Relaxed surfaces of CoTi2P2O10 (P21/c)

Miller indices refer to the conventional cell with roughly a = 7.4 Å, b = 7.5 Å, c = 7.4 Å, beta = 119.5°. A slab's termination, or an adsorbate's site, needn't be the most stable one. Unless it was free, the lattice is the bulk crystal's, which may come from another functional.

A (100) slab with OH added as an adsorbate (4 Co, 1 H, 41 O, 8 P and 8 Ti atoms, net moment 11 μB), relaxed in r2SCAN+U with the first 17 atoms held:
62
Lattice="7.2978 0 0 0 7.3941 0 0 0 27.567" pbc="T T F"
O 2.6 5.641 6.333
O 6.306 5.348 6.383
Co 6.943 7.05 6.76
O 6.387 1.356 7.386
O 1.415 0.121 7.524
P 2.687 6.507 7.505
O 3.951 0.021 7.61
O 2.797 2.349 7.585
O 5.081 3.636 7.736
P 6.311 4.53 7.666
O 0.316 3.716 7.756
Ti 4.625 1.786 7.928
Ti 1.12 2.037 7.959
O 6.298 5.521 8.864
O 2.581 5.774 8.885
O 1.083 1.843 9.793
O 4.726 1.818 9.778
Ti 2.559 5.396 10.707
O 3.358 3.639 10.795
Ti 6.199 5.759 10.752
O 6.995 0.109 10.901
P 0.973 0.94 11.027
P 4.615 2.793 10.972
O 5.854 3.709 11.042
O 0.882 4.938 11.001
O 4.527 6.225 10.979
O 2.198 0.02 11.153
O 0.944 1.908 12.208
O 4.564 1.91 12.227
Co 0.079 3.735 12.526
Co 3.725 0.003 12.572
O 6.421 5.55 12.823
O 2.909 5.513 12.86
O 0.498 7.342 13.929
O 5.273 0.03 14.039
O 1.587 3.71 13.996
P 6.523 6.519 14.004
O 2.947 1.233 14.099
O 6.522 2.526 14.076
P 2.807 4.658 14.13
Ti 1.247 1.668 14.287
Ti 4.861 2.08 14.33
O 4.078 3.797 14.305
O 6.613 5.628 15.243
O 2.679 5.623 15.306
O 0.959 1.645 16.124
O 4.737 1.795 16.363
O 2.351 3.538 16.773
O 4.774 4.785 17.149
Ti 6.563 5.377 17.055
O 7.117 3.559 17.188
Ti 2.71 5.479 17.236
P 1.111 2.681 17.285
O 3.467 7.217 17.407
P 4.717 0.686 17.51
O 5.964 7.215 17.497
O 1.021 5.788 17.654
Co 4.158 3.184 17.804
O 1.387 2.152 18.628
O 4.597 1.635 18.721
O 3.278 4.353 18.973
H 2.553 3.8 19.326

A (100) slab with OH added as an adsorbate (4 Co, 1 H, 41 O, 8 P and 8 Ti atoms, net moment 13 μB), relaxed in r2SCAN+U with the first 17 atoms held:
62
Lattice="7.2978 0 0 0 7.3941 0 0 0 27.567" pbc="T T F"
O 2.6 5.641 6.333
O 6.306 5.348 6.383
Co 6.943 7.05 6.76
O 6.387 1.356 7.386
O 1.415 0.121 7.524
P 2.687 6.507 7.505
O 3.951 0.021 7.61
O 2.797 2.349 7.585
O 5.081 3.636 7.736
P 6.311 4.53 7.666
O 0.316 3.716 7.756
Ti 4.625 1.786 7.928
Ti 1.12 2.037 7.959
O 6.298 5.521 8.864
O 2.581 5.774 8.885
O 1.083 1.843 9.793
O 4.726 1.818 9.778
Ti 2.553 5.39 10.702
O 3.35 3.644 10.759
Ti 6.203 5.746 10.758
O 6.991 0.105 10.898
P 0.967 0.935 11.023
P 4.606 2.803 10.96
O 5.848 3.712 11.047
O 0.876 4.921 10.99
O 4.533 6.207 10.983
O 2.192 0.014 11.14
O 0.937 1.879 12.227
O 4.523 1.929 12.213
Co 3.697 0.006 12.544
Co 0.099 3.736 12.535
O 2.884 5.509 12.836
O 6.48 5.545 12.858
O 5.244 0.052 13.889
O 6.549 2.546 14.045
P 6.452 6.509 14.046
O 2.89 1.242 14.092
O 1.585 3.745 14.056
P 2.822 4.683 14.129
O 0.439 7.323 14.141
Ti 1.215 1.679 14.311
Ti 4.876 2.087 14.28
O 4.08 3.809 14.282
O 6.298 5.648 15.309
O 2.764 5.693 15.277
O 4.883 1.639 16.127
O 1.004 1.774 16.209
O 2.385 3.731 16.829
Ti 6.358 5.424 17.143
Ti 2.621 5.751 17.209
P 1.155 2.829 17.31
O 3.431 0.05 17.415
P 4.748 0.834 17.429
O 7.159 3.638 17.405
O 4.715 4.81 17.524
O 0.933 5.993 17.492
O 5.922 7.28 17.635
Co 3.57 3.33 18.341
O 4.669 1.887 18.567
O 1.719 2.351 18.637
O 2.852 4.929 19.133
H 2.009 4.781 19.579

A (100) slab with OH added as an adsorbate (4 Co, 1 H, 41 O, 8 P and 8 Ti atoms, net moment 11 μB), relaxed in r2SCAN+U with the first 17 atoms held:
62
Lattice="7.2978 0 0 0 7.3941 0 0 0 27.567" pbc="T T F"
O 2.6 5.641 6.333
O 6.306 5.348 6.383
Co 6.943 7.05 6.76
O 6.387 1.356 7.386
O 1.415 0.121 7.524
P 2.687 6.507 7.505
O 3.951 0.021 7.61
O 2.797 2.349 7.585
O 5.081 3.636 7.736
P 6.311 4.53 7.666
O 0.316 3.716 7.756
Ti 4.625 1.786 7.928
Ti 1.12 2.037 7.959
O 6.298 5.521 8.864
O 2.581 5.774 8.885
O 1.083 1.843 9.793
O 4.726 1.818 9.778
Ti 2.551 5.392 10.7
O 6.99 0.086 10.838
O 3.348 3.631 10.816
Ti 6.204 5.744 10.762
P 0.963 0.916 11.012
P 4.606 2.784 10.973
O 0.878 4.908 10.972
O 4.529 6.189 11.01
O 2.194 0.001 11.119
O 5.843 3.701 11.068
O 0.9 1.813 12.239
O 4.554 1.871 12.203
Co 0.086 3.709 12.501
Co 3.691 0.006 12.567
O 2.834 5.571 12.875
O 6.538 5.603 12.853
O 1.594 3.684 13.9
O 5.225 0.021 13.999
O 6.555 2.525 14.039
O 2.891 1.225 14.104
O 4.096 3.789 14.133
P 2.807 4.618 14.07
P 6.453 6.486 14.1
Ti 4.885 2.076 14.265
O 0.409 7.32 14.329
Ti 1.222 1.699 14.374
O 6.265 5.489 15.274
O 2.706 5.407 15.364
O 4.874 1.915 16.18
O 1.161 2.171 16.174
O 3.471 0.044 16.954
Ti 6.355 5.455 17.114
Ti 2.657 5.775 17.232
P 4.733 0.845 17.291
O 0.863 6.056 17.253
O 5.951 7.32 17.323
P 1.036 2.808 17.592
O 7.05 3.7 17.585
O 2.268 3.83 17.702
O 4.596 5.058 17.72
Co 4.074 3.333 18.331
O 4.593 1.571 18.624
O 1.13 1.805 18.671
H 1.746 0.087 18.917
O 2.029 6.529 19.012

A (100) slab (4 Co, 40 O, 8 P and 8 Ti atoms, net moment 12 μB), relaxed in r2SCAN+U with the first 17 atoms held:
60
Lattice="7.2978 0 0 0 7.3941 0 0 0 27.567" pbc="T T F"
O 2.6 5.641 6.333
O 6.306 5.348 6.383
Co 6.943 7.05 6.76
O 6.387 1.356 7.386
O 1.415 0.121 7.524
P 2.687 6.507 7.505
O 3.951 0.021 7.61
O 2.797 2.349 7.585
O 5.081 3.636 7.736
P 6.311 4.53 7.666
O 0.316 3.716 7.756
Ti 4.625 1.786 7.928
Ti 1.12 2.037 7.959
O 6.298 5.521 8.864
O 2.581 5.774 8.885
O 1.083 1.843 9.793
O 4.726 1.818 9.778
Ti 2.546 5.386 10.696
O 3.346 3.628 10.804
Ti 6.204 5.749 10.759
O 6.988 0.093 10.853
P 0.96 0.925 11.019
P 4.605 2.785 10.974
O 0.874 4.908 10.979
O 4.531 6.202 10.993
O 2.188 0.006 11.13
O 5.841 3.705 11.066
O 0.897 1.835 12.239
O 4.555 1.886 12.213
Co 3.704 0.011 12.549
Co 0.064 3.707 12.518
O 2.865 5.538 12.829
O 6.517 5.589 12.852
O 1.581 3.701 13.93
O 5.225 0.007 14.008
P 2.807 4.62 14.044
O 2.892 1.214 14.086
O 6.537 2.507 14.079
P 6.463 6.481 14.097
O 4.079 3.789 14.201
Ti 4.864 2.051 14.306
O 0.422 7.325 14.273
Ti 1.221 1.689 14.374
O 2.686 5.529 15.276
O 6.342 5.506 15.285
O 4.76 1.834 16.204
O 1.192 2.084 16.183
Ti 6.443 5.483 17.138
Ti 2.647 5.731 17.108
O 3.455 0.014 17.3
O 5.987 7.336 17.314
P 4.754 0.833 17.394
O 7.115 3.716 17.467
O 0.971 6.046 17.483
P 1.085 2.811 17.567
O 2.355 3.82 17.551
O 4.685 5.055 17.679
Co 4.135 3.351 18.298
O 4.754 1.643 18.681
O 1.179 1.941 18.736

A (100) slab with O added as an adsorbate (4 Co, 41 O, 8 P and 8 Ti atoms, net moment 10 μB), relaxed in r2SCAN+U with the first 17 atoms held:
61
Lattice="7.2978 0 0 0 7.3941 0 0 0 27.567" pbc="T T F"
O 2.6 5.641 6.333
O 6.306 5.348 6.383
Co 6.943 7.05 6.76
O 6.387 1.356 7.386
O 1.415 0.121 7.524
P 2.687 6.507 7.505
O 3.951 0.021 7.61
O 2.797 2.349 7.585
O 5.081 3.636 7.736
P 6.311 4.53 7.666
O 0.316 3.716 7.756
Ti 4.625 1.786 7.928
Ti 1.12 2.037 7.959
O 6.298 5.521 8.864
O 2.581 5.774 8.885
O 1.083 1.843 9.793
O 4.726 1.818 9.778
Ti 2.557 5.397 10.704
O 3.357 3.643 10.803
Ti 6.209 5.742 10.762
O 6.996 0.094 10.877
P 0.971 0.926 11.018
P 4.612 2.794 10.968
O 0.884 4.922 10.992
O 4.533 6.193 11.004
O 2.199 0.008 11.127
O 5.855 3.705 11.051
O 0.931 1.857 12.225
O 4.554 1.896 12.206
Co 0.095 3.72 12.528
Co 3.705 0.005 12.557
O 2.855 5.556 12.896
O 6.501 5.555 12.86
O 5.249 0.027 13.949
O 6.555 2.523 14.042
O 1.597 3.71 13.997
O 2.91 1.225 14.079
P 2.819 4.646 14.126
P 6.476 6.503 14.061
O 4.099 3.807 14.223
O 0.454 7.324 14.175
Ti 1.234 1.685 14.324
Ti 4.878 2.075 14.275
O 6.371 5.608 15.313
O 2.71 5.514 15.383
O 4.822 1.729 16.129
O 1.083 1.908 16.17
Ti 6.498 5.511 17.149
O 2.337 3.651 17.347
O 7.106 3.705 17.341
Ti 2.669 5.73 17.275
O 3.434 0.041 17.362
P 4.724 0.885 17.407
P 1.013 2.739 17.48
O 5.919 7.338 17.533
O 4.734 4.929 17.591
O 0.954 6.025 17.585
O 4.645 1.877 18.575
Co 3.856 3.538 18.568
O 1.082 1.973 18.729
O 3.139 5.083 19.166

A (100) slab with O2H added as an adsorbate (4 Co, 1 H, 42 O, 8 P and 8 Ti atoms, net moment 9 μB), relaxed in r2SCAN+U with the first 17 atoms held:
63
Lattice="7.2978 0 0 0 7.3941 0 0 0 27.567" pbc="T T F"
O 2.6 5.641 6.333
O 6.306 5.348 6.383
Co 6.943 7.05 6.76
O 6.387 1.356 7.386
O 1.415 0.121 7.524
P 2.687 6.507 7.505
O 3.951 0.021 7.61
O 2.797 2.349 7.585
O 5.081 3.636 7.736
P 6.311 4.53 7.666
O 0.316 3.716 7.756
Ti 4.625 1.786 7.928
Ti 1.12 2.037 7.959
O 6.298 5.521 8.864
O 2.581 5.774 8.885
O 1.083 1.843 9.793
O 4.726 1.818 9.778
Ti 2.552 5.398 10.709
O 6.99 0.087 10.834
O 3.352 3.632 10.822
Ti 6.199 5.75 10.76
P 0.961 0.917 11.01
P 4.613 2.792 10.967
O 0.879 4.921 10.981
O 4.523 6.198 11.007
O 2.193 0.009 11.133
O 5.851 3.707 11.055
O 0.88 1.83 12.225
O 4.582 1.881 12.204
Co 0.08 3.725 12.509
Co 3.711 7.381 12.584
O 6.492 5.599 12.843
O 2.847 5.564 12.896
O 1.6 3.657 13.867
O 5.251 0.034 14.054
O 2.935 1.225 14.069
O 6.537 2.524 14.076
P 2.776 4.636 14.119
P 6.485 6.498 14.084
Ti 4.86 2.106 14.232
O 4.086 3.8 14.182
O 0.457 7.329 14.203
Ti 1.252 1.685 14.314
O 6.411 5.524 15.276
O 2.6 5.374 15.404
O 1.203 2.037 16.126
O 4.75 2.011 16.31
O 3.408 7.392 16.818
Ti 6.572 5.485 17.116
P 4.612 0.757 17.311
O 5.869 7.318 17.348
Ti 2.731 5.706 17.425
P 1.113 2.698 17.53
O 7.173 3.654 17.477
O 4.619 4.942 17.544
O 0.882 6.058 17.454
O 2.433 3.654 17.577
Co 4.266 3.206 17.702
O 4.365 1.582 18.582
O 1.107 1.744 18.641
O 2.796 6.158 19.178
H 1.718 0.323 19.388
O 1.982 6.953 19.97

A (100) slab with O2H added as an adsorbate (4 Co, 1 H, 42 O, 8 P and 8 Ti atoms, net moment 11 μB), relaxed in r2SCAN+U with the first 17 atoms held:
63
Lattice="7.2978 0 0 0 7.3941 0 0 0 27.567" pbc="T T F"
O 2.6 5.641 6.333
O 6.306 5.348 6.383
Co 6.943 7.05 6.76
O 6.387 1.356 7.386
O 1.415 0.121 7.524
P 2.687 6.507 7.505
O 3.951 0.021 7.61
O 2.797 2.349 7.585
O 5.081 3.636 7.736
P 6.311 4.53 7.666
O 0.316 3.716 7.756
Ti 4.625 1.786 7.928
Ti 1.12 2.037 7.959
O 6.298 5.521 8.864
O 2.581 5.774 8.885
O 1.083 1.843 9.793
O 4.726 1.818 9.778
Ti 2.55 5.389 10.698
O 3.35 3.63 10.808
Ti 6.203 5.75 10.759
O 6.99 0.095 10.854
P 0.963 0.925 11.019
P 4.608 2.786 10.973
O 0.879 4.908 10.976
O 4.529 6.199 10.999
O 2.19 0.005 11.131
O 5.845 3.703 11.065
O 0.907 1.837 12.238
O 4.556 1.883 12.211
Co 0.082 3.71 12.513
Co 3.697 0.006 12.561
O 6.521 5.594 12.834
O 2.853 5.545 12.854
O 1.586 3.696 13.948
O 5.232 0.013 14.004
O 2.898 1.218 14.095
O 6.546 2.511 14.069
P 2.809 4.625 14.072
P 6.467 6.484 14.078
O 4.087 3.789 14.188
Ti 4.872 2.065 14.285
O 0.429 7.322 14.259
Ti 1.225 1.688 14.376
O 2.705 5.495 15.322
O 6.344 5.492 15.252
O 4.779 1.878 16.207
O 1.164 2.044 16.198
Ti 6.434 5.467 17.096
O 3.447 0.025 17.193
Ti 2.634 5.728 17.184
O 5.979 7.33 17.282
P 4.747 0.823 17.351
O 0.934 6.046 17.446
O 7.101 3.698 17.475
O 2.336 3.788 17.538
P 1.07 2.79 17.57
O 4.699 5.042 17.64
Co 4.161 3.312 18.16
O 4.715 1.606 18.663
O 1.159 1.93 18.754
O 2.561 5.97 19.451
O 3.585 6.651 19.935
H 3.24 7.043 20.762

A (100) slab with O2H added as an adsorbate (4 Co, 1 H, 42 O, 8 P and 8 Ti atoms, net moment 11 μB), relaxed in r2SCAN+U with the first 17 atoms held:
63
Lattice="7.2978 0 0 0 7.3941 0 0 0 27.567" pbc="T T F"
O 2.6 5.641 6.333
O 6.306 5.348 6.383
Co 6.943 7.05 6.76
O 6.387 1.356 7.386
O 1.415 0.121 7.524
P 2.687 6.507 7.505
O 3.951 0.021 7.61
O 2.797 2.349 7.585
O 5.081 3.636 7.736
P 6.311 4.53 7.666
O 0.316 3.716 7.756
Ti 4.625 1.786 7.928
Ti 1.12 2.037 7.959
O 6.298 5.521 8.864
O 2.581 5.774 8.885
O 1.083 1.843 9.793
O 4.726 1.818 9.778
Ti 2.547 5.39 10.699
O 6.985 0.096 10.846
O 3.348 3.63 10.811
Ti 6.199 5.752 10.758
P 0.959 0.925 11.018
P 4.606 2.786 10.973
O 0.877 4.91 10.976
O 4.524 6.2 10.999
O 2.186 0.005 11.135
O 5.843 3.704 11.066
O 0.894 1.836 12.237
O 4.557 1.881 12.211
Co 0.073 3.71 12.514
Co 3.695 0.004 12.563
O 6.513 5.6 12.827
O 2.852 5.547 12.863
O 1.582 3.688 13.925
O 5.23 0.012 14.02
O 2.901 1.215 14.091
O 6.533 2.508 14.078
P 2.798 4.622 14.078
P 6.469 6.485 14.076
O 4.08 3.785 14.192
O 0.43 7.323 14.248
Ti 4.86 2.062 14.281
Ti 1.226 1.689 14.373
O 6.36 5.484 15.24
O 2.679 5.467 15.338
O 4.737 1.905 16.239
O 1.171 2.067 16.179
O 3.418 0.011 17.149
Ti 6.443 5.485 17.085
Ti 2.627 5.703 17.211
O 5.963 7.342 17.24
P 4.711 0.797 17.361
O 7.074 3.694 17.452
O 0.916 6.041 17.457
P 1.053 2.786 17.57
O 2.326 3.775 17.583
O 4.67 5.091 17.598
Co 4.295 3.273 17.867
O 4.655 1.582 18.663
O 1.083 1.893 18.728
O 2.572 6.063 19.439
O 3.664 6.629 19.919
H 3.353 7.126 20.704

A (100) slab with O2H added as an adsorbate (4 Co, 1 H, 42 O, 8 P and 8 Ti atoms, net moment 9 μB), relaxed in r2SCAN+U with the first 17 atoms held:
63
Lattice="7.2978 0 0 0 7.3941 0 0 0 27.567" pbc="T T F"
O 2.6 5.641 6.333
O 6.306 5.348 6.383
Co 6.943 7.05 6.76
O 6.387 1.356 7.386
O 1.415 0.121 7.524
P 2.687 6.507 7.505
O 3.951 0.021 7.61
O 2.797 2.349 7.585
O 5.081 3.636 7.736
P 6.311 4.53 7.666
O 0.316 3.716 7.756
Ti 4.625 1.786 7.928
Ti 1.12 2.037 7.959
O 6.298 5.521 8.864
O 2.581 5.774 8.885
O 1.083 1.843 9.793
O 4.726 1.818 9.778
Ti 2.553 5.393 10.698
O 3.35 3.635 10.802
Ti 6.208 5.748 10.761
O 6.994 0.094 10.86
P 0.967 0.927 11.021
P 4.607 2.79 10.969
O 0.881 4.911 10.978
O 4.534 6.196 11
O 2.196 0.007 11.127
O 5.846 3.704 11.064
O 0.918 1.836 12.241
O 4.546 1.888 12.207
Co 0.091 3.71 12.511
Co 3.691 0.011 12.56
O 2.851 5.551 12.856
O 6.536 5.59 12.852
O 5.232 0.025 13.966
O 6.558 2.525 14.05
O 1.592 3.699 13.951
O 2.89 1.228 14.114
P 2.817 4.627 14.07
P 6.462 6.496 14.083
O 4.096 3.794 14.176
Ti 4.885 2.069 14.27
O 0.42 7.333 14.287
Ti 1.223 1.704 14.398
O 2.716 5.49 15.324
O 6.294 5.535 15.282
O 4.857 1.827 16.154
O 1.146 2.094 16.225
O 3.415 0.063 17.144
Ti 6.408 5.497 17.121
Ti 2.623 5.757 17.174
P 4.712 0.857 17.345
O 0.898 6.068 17.376
O 5.929 7.336 17.408
O 7.075 3.731 17.525
P 1.048 2.82 17.605
O 2.317 3.826 17.597
O 4.617 5.07 17.673
Co 4.091 3.421 18.31
O 4.607 1.681 18.629
O 1.136 1.95 18.783
O 2.43 6.114 19.415
O 3.416 6.824 19.94
H 2.983 7.342 20.647

A (100) slab with O2H added as an adsorbate (4 Co, 1 H, 42 O, 8 P and 8 Ti atoms, net moment 13 μB), relaxed in r2SCAN+U with the first 17 atoms held:
63
Lattice="7.2978 0 0 0 7.3941 0 0 0 27.567" pbc="T T F"
O 2.6 5.641 6.333
O 6.306 5.348 6.383
Co 6.943 7.05 6.76
O 6.387 1.356 7.386
O 1.415 0.121 7.524
P 2.687 6.507 7.505
O 3.951 0.021 7.61
O 2.797 2.349 7.585
O 5.081 3.636 7.736
P 6.311 4.53 7.666
O 0.316 3.716 7.756
Ti 4.625 1.786 7.928
Ti 1.12 2.037 7.959
O 6.298 5.521 8.864
O 2.581 5.774 8.885
O 1.083 1.843 9.793
O 4.726 1.818 9.778
Ti 2.551 5.393 10.701
O 6.988 0.084 10.822
O 3.349 3.629 10.826
Ti 6.201 5.746 10.76
P 0.959 0.913 11.008
P 4.608 2.783 10.974
O 0.88 4.909 10.974
O 4.525 6.189 11.01
O 2.19 0.001 11.124
O 5.845 3.701 11.066
O 0.879 1.81 12.235
O 4.569 1.87 12.205
Co 0.076 3.711 12.504
Co 3.704 7.391 12.57
O 6.531 5.612 12.835
O 2.839 5.574 12.897
O 1.598 3.666 13.868
O 5.236 0.015 14.031
O 2.906 1.213 14.079
O 6.544 2.516 14.067
P 2.794 4.614 14.087
P 6.472 6.483 14.093
O 4.091 3.79 14.16
Ti 1.235 1.689 14.347
Ti 4.872 2.074 14.267
O 0.43 7.323 14.292
O 6.348 5.471 15.251
O 2.639 5.366 15.394
O 1.214 2.143 16.148
O 4.752 1.946 16.222
O 3.389 0.02 16.99
Ti 6.401 5.481 17.101
O 5.923 7.341 17.207
P 4.669 0.8 17.303
Ti 2.585 5.738 17.281
O 7.06 3.67 17.512
O 0.867 6.061 17.467
P 1.046 2.79 17.554
O 4.654 5.09 17.636
O 2.29 3.778 17.716
Co 4.259 3.27 17.877
O 4.54 1.534 18.625
O 1.053 1.77 18.628
H 1.745 0.578 19.137
O 2.712 6.239 19.346
O 2.158 7.307 19.856

A (100) slab (4 Co, 40 O, 8 P and 8 Ti atoms, net moment 12 μB), relaxed in r2SCAN+U with the first 17 atoms held:
60
Lattice="7.2978 0 0 0 7.3941 0 0 0 27.567" pbc="T T F"
O 2.6 5.641 6.333
O 6.306 5.348 6.383
Co 6.943 7.05 6.76
O 6.387 1.356 7.386
O 1.415 0.121 7.524
P 2.687 6.507 7.505
O 3.951 0.021 7.61
O 2.797 2.349 7.585
O 5.081 3.636 7.736
P 6.311 4.53 7.666
O 0.316 3.716 7.756
Ti 4.625 1.786 7.928
Ti 1.12 2.037 7.959
O 6.298 5.521 8.864
O 2.581 5.774 8.885
O 1.083 1.843 9.793
O 4.726 1.818 9.778
Ti 2.547 5.39 10.697
O 6.986 0.093 10.843
O 3.348 3.63 10.807
Ti 6.2 5.752 10.758
P 0.958 0.924 11.017
P 4.605 2.786 10.973
O 0.876 4.912 10.981
O 4.527 6.206 10.992
O 2.186 0.006 11.134
O 5.841 3.706 11.065
O 0.887 1.833 12.236
O 4.558 1.888 12.215
Co 0.057 3.71 12.515
Co 3.705 0.01 12.556
O 2.874 5.541 12.843
O 6.509 5.598 12.844
O 1.583 3.689 13.898
O 5.229 0.011 14.029
O 2.904 1.211 14.085
O 6.527 2.505 14.084
P 2.799 4.615 14.051
P 6.47 6.484 14.093
O 4.075 3.787 14.22
Ti 4.859 2.049 14.306
O 0.43 7.327 14.257
Ti 1.227 1.69 14.364
O 2.642 5.495 15.295
O 6.37 5.501 15.273
O 1.208 2.1 16.157
O 4.734 1.881 16.251
Ti 6.452 5.495 17.126
Ti 2.632 5.708 17.135
O 3.439 7.389 17.239
O 5.983 7.347 17.276
P 4.73 0.802 17.411
O 7.093 3.712 17.429
O 0.96 6.043 17.519
P 1.064 2.798 17.559
O 2.339 3.799 17.59
O 4.673 5.096 17.614
Co 4.273 3.273 17.861
O 4.68 1.61 18.689
O 1.079 1.886 18.694

A (100) slab with H added as an adsorbate (4 Co, 1 H, 40 O, 8 P and 8 Ti atoms, net moment 11 μB), relaxed in r2SCAN+U with the first 17 atoms held:
61
Lattice="7.2978 0 0 0 7.3941 0 0 0 27.567" pbc="T T F"
O 2.6 5.641 6.333
O 6.306 5.348 6.383
Co 6.943 7.05 6.76
O 6.387 1.356 7.386
O 1.415 0.121 7.524
P 2.687 6.507 7.505
O 3.951 0.021 7.61
O 2.797 2.349 7.585
O 5.081 3.636 7.736
P 6.311 4.53 7.666
O 0.316 3.716 7.756
Ti 4.625 1.786 7.928
Ti 1.12 2.037 7.959
O 6.298 5.521 8.864
O 2.581 5.774 8.885
O 1.083 1.843 9.793
O 4.726 1.818 9.778
Ti 2.559 5.397 10.702
O 3.357 3.639 10.816
Ti 6.219 5.732 10.766
O 7.007 0.079 10.865
P 0.981 0.911 11.006
P 4.612 2.787 10.974
O 0.886 4.919 10.992
O 4.545 6.188 11.013
O 2.217 0.007 11.113
O 5.855 3.701 11.052
O 0.928 1.83 12.221
O 4.565 1.888 12.209
Co 0.062 3.705 12.534
Co 3.744 0.014 12.565
O 2.855 5.586 12.887
O 6.513 5.565 12.882
O 1.614 3.684 13.899
O 2.904 1.215 14.093
O 6.607 2.498 14.078
P 2.816 4.626 14.07
P 6.486 6.465 14.121
O 5.242 7.367 14.065
O 0.453 7.318 14.239
Ti 1.214 1.681 14.28
Ti 4.889 2.041 14.303
O 4.098 3.854 14.266
O 6.447 5.528 15.347
O 2.567 5.464 15.358
O 1.19 2.066 16.172
O 4.763 1.918 16.336
Ti 6.49 5.541 17.208
Ti 2.691 5.712 17.157
O 3.438 0.016 17.254
O 5.992 0.001 17.417
P 4.726 0.84 17.468
P 1.072 2.821 17.479
O 7.1 3.664 17.585
O 4.625 5.128 17.637
O 2.321 3.736 17.697
O 1.015 6.081 17.671
Co 4.33 3.292 17.851
H 0.951 0.862 18.346
O 1.099 1.776 18.641
O 4.605 1.625 18.764

A (100) slab with H added as an adsorbate (4 Co, 1 H, 40 O, 8 P and 8 Ti atoms, net moment 13 μB), relaxed in r2SCAN+U with the first 17 atoms held:
61
Lattice="7.2978 0 0 0 7.3941 0 0 0 27.567" pbc="T T F"
O 2.6 5.641 6.333
O 6.306 5.348 6.383
Co 6.943 7.05 6.76
O 6.387 1.356 7.386
O 1.415 0.121 7.524
P 2.687 6.507 7.505
O 3.951 0.021 7.61
O 2.797 2.349 7.585
O 5.081 3.636 7.736
P 6.311 4.53 7.666
O 0.316 3.716 7.756
Ti 4.625 1.786 7.928
Ti 1.12 2.037 7.959
O 6.298 5.521 8.864
O 2.581 5.774 8.885
O 1.083 1.843 9.793
O 4.726 1.818 9.778
O 3.342 3.645 10.736
Ti 2.547 5.387 10.698
Ti 6.198 5.748 10.76
O 6.987 0.105 10.893
P 0.963 0.934 11.022
P 4.595 2.806 10.957
O 5.837 3.715 11.048
O 0.869 4.923 10.996
O 4.528 6.213 10.974
O 2.186 0.01 11.14
O 0.936 1.87 12.229
O 4.497 1.947 12.217
Co 3.69 0.018 12.533
Co 0.082 3.733 12.528
O 2.895 5.487 12.817
O 6.468 5.549 12.873
O 5.229 0.073 13.864
O 6.549 2.556 14.035
O 1.576 3.725 14.035
O 2.888 1.238 14.11
P 2.812 4.651 14.096
P 6.417 6.506 14.069
O 0.413 7.322 14.183
Ti 1.21 1.666 14.32
Ti 4.892 2.076 14.303
O 4.069 3.8 14.31
O 2.701 5.672 15.242
O 6.208 5.694 15.346
O 5.035 1.675 16.155
O 1.022 1.813 16.216
O 2.431 3.736 16.947
Ti 2.791 5.703 17.137
Ti 6.859 5.644 17.158
P 1.163 2.873 17.319
O 7.198 3.742 17.342
O 3.619 7.37 17.29
P 4.878 0.854 17.447
O 6.065 7.312 17.685
O 1.264 6.083 17.837
O 3.967 4.936 18.567
O 4.722 1.769 18.651
O 1.54 2.324 18.692
Co 3.366 3.059 18.737
H 4.254 5.53 19.265

A (100) slab with H added as an adsorbate (4 Co, 1 H, 40 O, 8 P and 8 Ti atoms, net moment 11 μB), relaxed in r2SCAN+U with the first 17 atoms held:
61
Lattice="7.2978 0 0 0 7.3941 0 0 0 27.567" pbc="T T F"
O 2.6 5.641 6.333
O 6.306 5.348 6.383
Co 6.943 7.05 6.76
O 6.387 1.356 7.386
O 1.415 0.121 7.524
P 2.687 6.507 7.505
O 3.951 0.021 7.61
O 2.797 2.349 7.585
O 5.081 3.636 7.736
P 6.311 4.53 7.666
O 0.316 3.716 7.756
Ti 4.625 1.786 7.928
Ti 1.12 2.037 7.959
O 6.298 5.521 8.864
O 2.581 5.774 8.885
O 1.083 1.843 9.793
O 4.726 1.818 9.778
Ti 2.548 5.391 10.699
O 6.989 0.088 10.842
O 3.348 3.631 10.812
Ti 6.202 5.745 10.769
P 0.962 0.915 11.008
P 4.608 2.787 10.972
O 0.876 4.917 10.987
O 4.524 6.196 10.998
O 2.192 0.005 11.13
O 5.844 3.704 11.059
O 0.889 1.834 12.223
O 4.563 1.885 12.209
Co 0.054 3.73 12.527
Co 3.734 7.386 12.557
O 2.857 5.551 12.865
O 6.489 5.591 12.86
O 1.594 3.664 13.889
O 5.239 0.018 14.047
O 2.909 1.196 14.061
O 6.542 2.51 14.066
P 2.797 4.604 14.059
P 6.465 6.454 14.139
O 4.083 3.788 14.197
O 0.437 7.32 14.215
Ti 1.229 1.646 14.278
Ti 4.879 2.055 14.286
O 2.618 5.438 15.333
O 6.402 5.513 15.322
O 1.192 2.029 16.125
O 4.735 1.98 16.237
O 3.456 0.051 17.121
O 6.026 0.079 17.234
Ti 2.753 5.72 17.164
Ti 6.548 5.548 17.285
P 4.75 0.857 17.36
P 1.096 2.778 17.456
O 7.128 3.595 17.595
O 2.344 3.696 17.625
O 4.582 5.172 17.717
O 1.104 6.083 17.738
Co 4.339 3.321 17.849
H 1.048 0.786 18.281
O 1.181 1.702 18.586
O 4.621 1.621 18.668
